Relaxed surfaces of MnAlW8 (Cmmm)

Miller indices refer to the conventional cell with roughly a = 22.1 Å, b = 4.5 Å, c = 3.1 Å. A slab's termination, or an adsorbate's site, needn't be the most stable one. Unless it was free, the lattice is the bulk crystal's, which may come from another functional.

A (100) slab with Al4 beyond the crystal's formula (Al6Mn2W16, net moment 6 μB), relaxed in r2SCAN:
24
Lattice="3.1789 0 0 0 8.8311 0 0 0 25.7922" pbc="T T F"
Mn 0 2.211 7.35
Al 1.589 0.107 7.351
Al 1.589 4.311 7.354
Al 0 6.623 7.367
W 1.589 2.209 9.501
W 1.589 6.621 9.546
W 0 4.421 9.555
W 0 8.823 9.552
W 1.589 0.003 11.769
W 0 2.206 11.771
W 1.589 4.408 11.778
W 0 6.621 11.78
W 1.589 2.21 14.014
W 0 4.413 14.021
W 1.589 6.615 14.023
W 0 8.829 14.012
W 0 2.198 16.237
W 0 6.626 16.24
W 1.589 8.829 16.246
W 1.589 4.41 16.291
Al 1.589 2.308 18.438
Mn 0 4.408 18.442
Al 1.589 6.511 18.441
Al 0 8.826 18.425

A (100) slab with Al6Mn2 beyond the crystal's formula (Al10Mn6W32, net moment 4.5 μB), relaxed in r2SCAN:
48
Lattice="6.3577 0 0 0 8.8311 0 0 0 25.7922" pbc="T T F"
Mn 0 2.202 7.349
Al 3.179 6.617 7.295
Al 1.585 0.091 7.364
Al 4.772 0.091 7.364
Mn 3.179 2.201 7.381
Al 1.589 4.314 7.365
Al 4.769 4.314 7.365
Mn 0 6.613 7.354
W 1.591 2.207 9.515
W 4.767 2.207 9.515
W 1.593 6.621 9.51
W 4.765 6.621 9.51
W 0 4.421 9.554
W 3.179 4.417 9.565
W 0 8.824 9.555
W 3.179 8.826 9.565
W 0 2.207 11.774
W 3.179 2.206 11.772
W 1.591 4.414 11.774
W 4.767 4.414 11.774
W 0 6.621 11.772
W 3.179 6.621 11.771
W 1.589 8.828 11.771
W 4.768 8.828 11.771
W 1.588 2.205 14.018
W 4.77 2.205 14.018
W 0 4.412 14.02
W 3.179 4.411 14.018
W 1.59 6.621 14.021
W 4.768 6.621 14.021
W 0 8.829 14.021
W 3.179 8.829 14.02
W 0 2.201 16.227
W 3.179 2.197 16.238
W 0 6.623 16.227
W 3.179 6.626 16.237
W 1.588 4.411 16.277
W 4.77 4.411 16.277
W 1.586 8.828 16.282
W 4.772 8.828 16.282
Mn 3.179 0.005 18.438
Al 1.59 2.305 18.427
Al 4.767 2.305 18.427
Mn 0 4.418 18.411
Mn 3.179 4.417 18.443
Al 1.593 6.528 18.428
Al 4.764 6.528 18.428
Al 0 0.002 18.497

A (100) slab with Al2Mn2 beyond the crystal's formula (Al4Mn4W16), relaxed in r2SCAN:
24
Lattice="3.1789 0 0 0 8.8311 0 0 0 25.7922" pbc="T T F"
Mn 0 2.202 7.284
Mn 0 6.618 7.284
Al 1.589 4.41 7.394
Al 1.589 8.826 7.394
W 1.589 2.206 9.497
W 1.589 6.622 9.497
W 0 4.414 9.579
W 0 8.829 9.579
W 0 2.206 11.767
W 1.589 4.414 11.775
W 0 6.622 11.767
W 1.589 8.829 11.775
W 1.589 2.205 14.017
W 0 4.412 14.025
W 1.589 6.621 14.017
W 0 8.828 14.025
W 0 2.205 16.213
W 0 6.621 16.213
W 1.589 4.412 16.295
W 1.589 8.828 16.295
Al 1.589 2.208 18.398
Al 1.589 6.624 18.398
Mn 0 0.001 18.508
Mn 0 4.416 18.508

A (100) slab with Al4Mn2 beyond the crystal's formula (Al8Mn6W32, net moment 6.1 μB), relaxed in r2SCAN:
46
Lattice="3.1789 0 0 0 17.6623 0 0 0 25.7922" pbc="T T F"
Mn 0 2.242 7.31
Mn 0 10.999 7.312
Mn 0 15.452 7.287
Al 1.589 0.002 7.405
Al 1.589 4.329 7.437
Al 1.589 8.909 7.429
Al 1.589 13.239 7.402
W 1.589 2.185 9.522
W 1.589 6.619 9.48
W 1.589 11.055 9.516
W 1.589 15.456 9.508
W 0 4.421 9.557
W 0 8.817 9.551
W 0 13.252 9.586
W 0 17.656 9.59
W 0 6.62 11.741
W 0 2.206 11.776
W 1.589 4.409 11.766
W 1.589 8.829 11.76
W 0 11.033 11.768
W 1.589 13.249 11.783
W 0 15.458 11.775
W 1.589 17.659 11.795
W 1.589 2.209 14.026
W 0 4.413 14.016
W 1.589 6.622 13.997
W 0 8.823 14.017
W 1.589 11.031 14.01
W 0 13.248 14.024
W 1.589 15.452 14.032
W 0 -0.001 14.051
W 0 2.197 16.235
W 0 6.625 16.202
W 0 11.029 16.206
W 0 15.464 16.241
W 1.589 -0.001 16.312
W 1.589 4.433 16.27
W 1.589 8.825 16.284
W 1.589 13.226 16.276
Al 1.589 2.289 18.355
Al 1.589 6.617 18.387
Al 1.589 11.042 18.39
Al 1.589 15.372 18.363
Mn 0 4.377 18.482
Mn 0 8.829 18.505
Mn 0 13.282 18.48

A (100) slab with Al4Mn2W2 beyond the crystal's formula (Al8Mn6W34, net moment 8.2 μB), relaxed in r2SCAN:
48
Lattice="3.1789 0 0 0 17.6623 0 0 0 25.7922" pbc="T T F"
Mn 0 2.168 7.242
Mn 0 11.079 7.254
Mn 0 15.456 7.281
Al 1.589 4.409 7.398
W 0 6.623 7.446
Al 1.589 8.837 7.409
Al 1.589 13.257 7.373
Al 1.589 17.645 7.356
W 0 0.001 9.547
W 1.589 2.23 9.464
W 1.589 6.625 9.502
W 1.589 11.013 9.484
W 1.589 15.449 9.475
W 0 4.402 9.601
W 0 8.849 9.614
W 0 13.235 9.562
W 1.589 0.002 11.739
W 0 2.208 11.75
W 0 15.447 11.735
W 1.589 4.424 11.789
W 0 6.622 11.823
W 1.589 8.821 11.801
W 0 11.038 11.778
W 1.589 13.237 11.762
W 1.589 2.195 14.004
W 0 4.41 14.043
W 1.589 11.044 14.03
W 0 13.243 14.015
W 1.589 15.46 13.991
W 0 17.659 13.969
W 1.589 6.616 14.053
W 0 8.834 14.057
W 0 2.217 16.191
W 0 6.618 16.245
W 0 11.046 16.23
W 0 15.432 16.178
W 1.589 4.389 16.329
W 1.589 8.832 16.317
W 1.589 13.268 16.308
W 1.589 17.656 16.29
W 0 17.658 18.346
Al 1.589 2.21 18.394
Al 1.589 6.636 18.436
Al 1.589 11.023 18.419
Al 1.589 15.444 18.384
Mn 0 8.825 18.511
Mn 0 13.202 18.538
Mn 0 4.45 18.55
